Relaxed surfaces of Fe3Sb3Ge4 (Im-3m)

Miller indices refer to the conventional cell with roughly a = 8.7 Å. A slab's termination, or an adsorbate's site, needn't be the most stable one. Unless it was free, the lattice is the bulk crystal's, which may come from another functional.

A (211) slab (18 Fe, 24 Ge and 18 Sb atoms), relaxed in r2SCAN:
60
Lattice="7.5562 0 0 0 12.341 0 0 0 24.9557" pbc="T T F"
Sb 6.769 10.076 6.96
Sb 1.97 10.425 7.051
Ge 0.423 6.223 7.352
Sb 1.134 1.622 7.749
Fe 3.166 0.012 8.437
Fe 0.871 4.113 8.398
Ge 3.215 4.332 8.427
Fe 0.836 8.344 8.356
Ge 3.219 8.093 8.521
Ge 5.764 12.309 8.475
Sb 6.184 4.621 9.45
Fe 6.75 2.018 9.506
Sb 6.205 7.67 9.545
Ge 4.196 2.019 9.558
Ge 1.695 6.184 9.574
Fe 4.137 6.191 9.6
Fe 6.656 10.256 9.627
Ge 4.201 10.363 9.64
Sb 1.272 3.018 10.659
Sb 1.29 9.343 10.654
Ge 7.437 12.323 10.756
Ge 2.583 12.335 10.863
Sb 3.82 4.595 11.559
Sb 3.807 7.738 11.599
Fe 5.853 6.166 11.756
Ge 5.839 1.958 11.927
Fe 3.338 2.066 11.933
Ge 0.756 6.177 11.922
Fe 3.336 10.257 11.969
Ge 5.81 10.378 11.99
Fe 1.712 4.105 13.022
Ge 6.768 4.213 13.028
Ge 6.797 8.134 12.965
Fe 1.715 8.254 12.986
Ge 4.294 12.335 13.033
Fe 6.753 0.005 13.199
Sb 1.231 1.576 13.396
Sb 1.244 10.774 13.356
Ge 2.467 6.176 14.092
Ge 5.17 6.189 14.199
Sb 3.779 3.153 14.296
Sb 3.761 9.169 14.301
Ge 0.849 8.149 15.315
Fe 5.951 8.256 15.328
Ge 0.854 4.151 15.397
Fe 5.857 4.153 15.449
Sb 6.402 10.842 15.41
Fe 0.914 12.321 15.355
Ge 3.356 12.327 15.381
Sb 6.423 1.549 15.505
Ge 1.831 10.419 16.434
Ge 1.836 1.839 16.528
Fe 1.885 6.159 16.518
Ge 6.843 6.203 16.48
Fe 4.18 2.058 16.557
Fe 4.214 10.168 16.599
Sb 3.917 4.549 17.206
Ge 4.628 12.288 17.603
Sb 3.08 8.086 17.904
Sb 5.837 8.436 17.995

A (211) slab (18 Fe, 24 Ge and 18 Sb atoms, net moment 0.1 μB), relaxed in r2SCAN with the first 20 atoms held:
60
Lattice="7.5562 0 0 0 12.341 0 0 0 24.067" pbc="T T F"
Sb 3.787 3.086 10.7
Ge 2.439 6.17 10.699
Ge 5.134 6.17 10.701
Sb 3.787 9.255 10.7
Sb 6.306 1.543 11.589
Sb 6.306 10.798 11.589
Fe 0.821 0 11.846
Ge 0.819 4.186 11.845
Ge 0.819 8.155 11.845
Fe 5.858 4.08 11.906
Fe 5.858 8.261 11.906
Ge 3.337 0 11.971
Ge 6.757 6.17 12.986
Ge 1.719 1.985 13.113
Fe 4.236 2.091 13.052
Fe 1.717 6.17 13.112
Fe 4.236 10.25 13.052
Ge 1.719 10.356 13.113
Sb 3.788 4.628 13.368
Sb 3.788 7.713 13.368
Sb 1.643 3.831 6.925
Sb 1.643 8.51 6.925
Ge 7.279 0 7.241
Sb 4.316 4.385 7.295
Sb 4.316 7.956 7.295
Ge 2.738 0 7.392
Ge 5.769 1.919 8.333
Ge 5.769 10.422 8.333
Fe 3.378 2.121 8.368
Fe 5.817 6.17 8.378
Fe 3.378 10.22 8.368
Ge 0.695 6.17 8.46
Ge 4.236 0 9.531
Fe 1.698 4.093 9.531
Fe 1.698 8.248 9.531
Fe 6.693 0 9.625
Ge 6.743 4.142 9.582
Ge 6.743 8.199 9.582
Sb 1.209 1.549 9.652
Sb 1.209 10.792 9.652
Ge 4.987 0 14.136
Sb 6.298 3.022 14.246
Sb 6.298 9.319 14.246
Ge 0.137 0 14.285
Ge 3.36 2.004 15.417
Fe 0.838 2.071 15.442
Sb 1.404 4.632 15.441
Fe 3.445 6.17 15.35
Sb 1.404 7.708 15.441
Fe 0.838 10.27 15.442
Ge 3.36 10.337 15.417
Ge 6.01 6.17 15.486
Fe 6.772 4.043 16.509
Ge 4.387 4.339 16.521
Ge 4.387 8.002 16.521
Fe 6.772 8.298 16.509
Ge 1.669 0 16.557
Fe 4.471 0 16.562
Sb 6.54 1.66 17.3
Sb 6.54 10.681 17.3

A (211) slab (18 Fe, 24 Ge and 18 Sb atoms, net moment 0.7 μB), relaxed in r2SCAN with the first 20 atoms held:
60
Lattice="7.5562 0 0 0 12.341 0 0 0 24.067" pbc="T T F"
Sb 3.787 3.086 10.7
Ge 2.439 6.17 10.699
Ge 5.134 6.17 10.701
Sb 3.787 9.255 10.7
Sb 6.306 1.543 11.589
Sb 6.306 10.798 11.589
Fe 0.821 0 11.846
Ge 0.819 4.186 11.845
Ge 0.819 8.155 11.845
Fe 5.858 4.08 11.906
Fe 5.858 8.261 11.906
Ge 3.337 0 11.971
Ge 6.757 6.17 12.986
Ge 1.719 1.985 13.113
Fe 4.236 2.091 13.052
Fe 1.717 6.17 13.112
Fe 4.236 10.25 13.052
Ge 1.719 10.356 13.113
Sb 3.788 4.628 13.368
Sb 3.788 7.713 13.368
Sb 1.691 3.886 6.925
Sb 1.691 8.455 6.925
Sb 4.412 4.344 7.144
Sb 4.412 7.997 7.144
Ge 7.258 0 7.222
Ge 2.721 0 7.374
Ge 5.78 1.917 8.307
Ge 5.78 10.424 8.307
Fe 3.378 2.144 8.365
Ge 0.757 6.17 8.445
Fe 5.825 6.17 8.352
Fe 3.378 10.197 8.365
Ge 4.24 0 9.515
Fe 6.69 0 9.629
Sb 1.21 1.537 9.637
Fe 1.692 4.088 9.55
Ge 6.744 4.114 9.577
Ge 6.744 8.227 9.577
Fe 1.692 8.253 9.55
Sb 1.21 10.804 9.637
Ge 4.986 0 14.136
Sb 6.3 3.025 14.249
Sb 6.3 9.316 14.249
Ge 0.137 0 14.283
Fe 3.442 6.17 15.347
Ge 3.358 2 15.416
Fe 0.839 2.07 15.447
Fe 0.839 10.271 15.447
Ge 3.358 10.341 15.416
Sb 1.407 4.63 15.462
Ge 6.015 6.17 15.483
Sb 1.407 7.711 15.462
Fe 6.77 4.045 16.513
Ge 4.391 4.342 16.521
Ge 4.391 7.999 16.521
Fe 6.77 8.296 16.513
Ge 1.676 0 16.558
Fe 4.473 0 16.564
Sb 6.538 1.662 17.304
Sb 6.538 10.679 17.304

A (111) slab (30 Fe, 40 Ge and 30 Sb atoms), relaxed in r2SCAN:
100
Lattice="12.341 0 0 6.1705 10.6876 0 0 0 26.6781" pbc="T T F"
Ge 0 0 7.235
Sb 4.769 0.791 7.993
Sb 7.572 0.791 7.993
Fe 2.089 1.206 8.046
Fe 10.252 1.206 8.046
Sb 3.07 3.735 7.993
Sb 9.271 3.735 7.993
Sb 4.471 6.162 7.993
Sb 7.87 6.162 7.993
Fe 6.17 8.275 8.046
Ge 12.341 5.025 8.127
Ge 10.522 8.175 8.127
Ge 14.16 8.175 8.127
Ge 12.341 2.326 8.766
Ge 8.185 9.524 8.766
Ge 16.497 9.524 8.766
Fe 10.33 5.964 8.889
Fe 14.352 5.964 8.889
Fe 12.341 9.448 8.889
Ge 6.17 3.563 9.718
Ge 12.341 7.125 9.72
Fe 6.17 1.14 10.315
Fe 4.072 4.774 10.315
Fe 8.269 4.774 10.315
Ge 1.989 1.148 10.504
Ge 10.352 1.148 10.504
Ge 6.17 8.391 10.504
Sb 10.78 4.405 10.811
Sb 13.902 4.405 10.811
Sb 9.205 7.134 10.811
Sb 15.477 7.134 10.811
Sb 10.766 9.837 10.811
Sb 13.916 9.837 10.811
Ge 4.197 2.423 11.218
Ge 8.144 2.423 11.218
Ge 6.17 5.842 11.218
Fe 12.341 2.392 11.282
Fe 8.242 9.492 11.282
Fe 16.44 9.492 11.282
Ge 0 0 12.017
Ge 12.341 7.125 12.245
Ge 6.17 1.285 12.899
Ge 4.198 4.702 12.899
Ge 8.143 4.702 12.899
Fe 12.341 4.704 12.906
Fe 10.244 8.336 12.906
Fe 14.438 8.336 12.906
Sb 3.103 0 13.339
Sb 9.238 0 13.339
Sb 1.551 2.687 13.339
Sb 10.789 2.687 13.339
Sb 4.619 8 13.339
Sb 7.722 8 13.339
Fe 4.074 2.352 13.772
Fe 8.267 2.352 13.772
Fe 6.17 5.984 13.772
Ge 10.368 5.986 13.778
Ge 14.314 5.986 13.778
Ge 12.341 9.403 13.778
Ge 6.17 3.563 14.433
Ge 0 0 14.66
Fe 2.071 1.196 15.396
Fe 10.27 1.196 15.396
Fe 6.17 8.296 15.396
Ge 12.341 4.846 15.459
Ge 10.367 8.265 15.459
Ge 14.315 8.265 15.459
Sb 4.595 0.851 15.867
Sb 7.746 0.851 15.867
Sb 3.035 3.554 15.867
Sb 9.306 3.554 15.867
Sb 4.61 6.283 15.867
Sb 7.731 6.283 15.867
Ge 12.341 2.297 16.173
Ge 8.16 9.539 16.173
Ge 16.522 9.539 16.173
Fe 10.243 5.914 16.362
Fe 14.439 5.914 16.362
Fe 12.341 9.548 16.362
Ge 6.17 3.563 16.958
Ge 12.341 7.125 16.96
Fe 6.17 1.24 17.789
Fe 4.159 4.724 17.789
Fe 8.182 4.724 17.789
Ge 2.015 1.163 17.911
Ge 10.326 1.163 17.911
Ge 6.17 8.361 17.911
Fe 12.341 2.412 18.631
Ge 4.351 2.512 18.551
Ge 7.989 2.512 18.551
Ge 6.17 5.663 18.551
Fe 8.26 9.481 18.631
Fe 16.422 9.481 18.631
Sb 10.641 4.526 18.685
Sb 14.041 4.526 18.685
Sb 9.24 6.953 18.685
Sb 15.442 6.953 18.685
Sb 10.94 9.897 18.685
Sb 13.742 9.897 18.685
Ge 0 0 19.442

A (100) slab (18 Fe, 24 Ge and 18 Sb atoms, net moment 1.5 μB), relaxed in r2SCAN:
60
Lattice="8.7228 0 0 -0.0073 8.7228 0 0 0 27.3641" pbc="T T F"
Sb 1.403 4.339 6.624
Sb 2.513 0.011 7.926
Ge 5.754 2.957 8.049
Sb 6.174 8.691 8.032
Fe 8.718 0 8.128
Ge 3.055 2.98 8.101
Ge 3.012 5.736 8.113
Ge 5.725 5.759 8.1
Sb 8.666 2.278 9.071
Sb 8.664 6.449 9.089
Fe 4.305 1.395 9.345
Fe 4.272 7.31 9.331
Fe 1.413 4.356 9.391
Fe 7.205 4.361 9.421
Fe 8.618 8.715 10.689
Ge 2.853 2.922 10.791
Ge 5.691 2.952 10.76
Ge 2.85 5.772 10.802
Ge 5.68 5.791 10.773
Sb 8.656 4.352 11.504
Sb 4.262 8.708 11.455
Ge 1.304 1.373 12.294
Ge 7.221 1.389 12.28
Fe 4.28 4.352 12.288
Ge 1.295 7.329 12.288
Ge 7.216 7.327 12.285
Sb 4.282 2.144 13.686
Fe 8.646 2.921 13.686
Sb 2.094 4.351 13.682
Sb 6.471 4.352 13.686
Fe 8.637 5.786 13.69
Sb 4.278 6.565 13.686
Fe 2.85 8.713 13.691
Fe 5.685 8.72 13.694
Ge 1.3 1.379 15.1
Ge 7.223 1.392 15.116
Fe 4.281 4.357 15.072
Ge 1.292 7.33 15.112
Ge 7.22 7.326 15.122
Sb 8.657 4.347 15.869
Sb 4.26 8.701 15.918
Ge 2.854 2.935 16.564
Ge 5.687 2.949 16.601
Ge 2.852 5.774 16.567
Ge 5.676 5.786 16.598
Fe 8.624 8.714 16.724
Fe 4.281 1.409 18.004
Fe 7.209 4.346 17.959
Fe 1.419 4.351 17.975
Fe 4.278 7.301 18.055
Sb 8.697 2.29 18.319
Sb 8.687 6.406 18.327
Fe 8.688 8.711 19.149
Ge 3.005 5.734 19.249
Sb 6.183 8.71 19.18
Sb 2.483 0.013 19.331
Ge 3.068 3.004 19.258
Ge 5.736 2.953 19.314
Ge 5.742 5.761 19.256
Sb 1.413 4.335 20.758

A (110) slab (12 Fe, 16 Ge and 12 Sb atoms, net moment 0.5 μB), relaxed in r2SCAN with the first 16 atoms held:
40
Lattice="7.5562 0 0 -2.5215 7.1231 0 0 0 26.1708" pbc="T T F"
Fe 0.815 1.153 11.325
Ge 3.332 1.276 11.325
Ge 0.091 3.567 11.325
Ge 4.952 3.568 11.324
Ge 1.711 5.859 11.324
Fe 4.228 5.982 11.324
Sb 6.301 0.898 12.866
Sb -1.257 6.24 12.866
Ge 1.714 2.425 13.305
Ge 3.332 4.714 13.308
Fe 4.23 2.362 13.414
Fe 0.815 4.776 13.414
Sb 3.785 0.009 14.407
Sb -1.255 3.571 14.407
Fe 5.856 1.217 15.4
Fe -0.807 5.926 15.4
Ge 0.772 1.092 7.311
Fe 5.932 1.153 7.345
Fe -0.893 5.976 7.345
Ge 4.272 6.044 7.355
Sb 3.779 0.008 7.784
Sb -1.254 3.565 7.784
Fe 4.261 2.336 9.236
Fe 0.78 4.796 9.236
Ge 1.733 2.452 9.329
Ge 3.295 4.662 9.347
Sb 6.297 0.903 9.831
Sb -1.25 6.238 9.831
Ge 0.814 1.151 15.449
Ge 4.248 6.01 15.433
Sb 3.809 2.657 16.02
Sb 1.234 4.477 16.02
Ge 5.72 4.756 17.341
Ge 2.574 6.979 17.341
Ge 2.422 0.165 17.379
Ge -0.653 2.338 17.379
Fe 3.35 4.739 17.423
Fe 1.705 2.412 17.454
Sb 3.629 2.807 19.278
Sb 1.435 4.358 19.278
